Relaxed structures: InAs0.5625P0.4375/In0.5Al0.5As on InP(001)

Each layer is strained to the substrate's lattice, and an alloy is one quasirandom cell.

A superlattice of the two layers (Al12As39In36P9), relaxed in r2SCAN:
96
Lattice="8.3226 0 0 0 8.3226 0 0 0 35.9106" pbc="T T T"
In 4.172 4.184 0.742
In 8.311 4.195 0.71
In 4.212 8.3 0.742
In 8.27 8.286 0.753
As 2.074 4.194 2.286
As 6.249 4.173 2.299
As 2.085 8.291 2.27
P 6.236 8.305 2.283
In 6.243 2.033 3.784
In 2.078 2.076 3.818
In 6.211 6.285 3.83
In 2.119 6.248 3.897
As 4.176 2.076 5.373
As 8.306 2.074 5.378
P 4.189 6.249 5.373
As 8.302 6.25 5.393
In 4.208 4.209 6.895
In 4.204 8.277 6.902
In 8.28 0.004 6.96
In 8.274 4.159 6.95
As 2.097 4.178 8.449
As 2.097 8.308 8.443
P 6.224 8.309 8.446
P 6.223 4.177 8.451
In 6.199 2.079 9.9
In 6.241 6.246 9.949
In 2.126 2.073 9.99
In 2.077 6.253 10.038
P 4.191 2.061 11.459
As 8.297 2.07 11.473
P 4.185 6.261 11.461
P 8.295 6.256 11.472
In 4.172 4.159 12.889
In 4.207 0.001 12.966
In 8.314 4.209 12.975
In 8.272 8.278 13.022
As 2.117 4.169 14.489
As 6.206 4.175 14.5
As 2.097 8.32 14.521
P 6.22 8.306 14.527
In 6.217 2.05 16.007
In 2.106 2.096 16.076
In 2.154 6.232 16.083
In 6.171 6.27 16.052
As 8.314 6.159 17.545
As 8.294 2.164 17.585
P 4.172 6.252 17.649
As 4.192 2.07 17.671
Al 4.185 4.221 18.939
Al 8.295 4.181 18.971
Al 4.178 8.262 18.966
In 8.302 8.305 19.038
As 2.089 4.171 20.252
As 6.229 4.262 20.35
As 2.209 8.316 20.403
As 6.109 8.223 20.483
In 2.135 2.129 21.894
In 6.194 2.12 21.892
In 2.12 6.196 21.911
Al 6.206 6.203 21.876
As 8.208 6.235 23.285
As 0.002 2.079 23.393
As 4.284 6.122 23.408
As 4.165 2.187 23.534
Al 4.197 4.193 24.922
In 8.282 4.192 24.915
In 4.199 8.28 24.919
In 8.281 8.284 24.912
As 2.186 4.276 26.321
As 6.129 4.162 26.44
As 2.078 8.216 26.439
As 6.242 0.001 26.558
In 2.121 2.12 27.833
Al 6.209 2.117 27.842
Al 2.116 6.207 27.825
Al 6.21 6.208 27.834
As 0.002 6.115 29.117
As 8.217 2.198 29.234
As 4.164 6.235 29.245
As 4.277 2.085 29.358
Al 8.292 4.196 30.648
In 8.283 8.282 30.607
Al 4.191 4.193 30.664
Al 4.198 8.289 30.652
As 2.075 4.164 31.949
As 2.169 0.001 32.005
As 6.246 4.281 32.06
As 6.15 8.21 32.137
In 2.09 2.092 33.557
In 6.235 2.103 33.552
In 2.097 6.234 33.557
Al 6.227 6.226 33.579
As 4.26 6.231 35.04
As 8.226 6.253 35.005
As 4.164 2.089 35.126
As 8.322 2.068 35.114
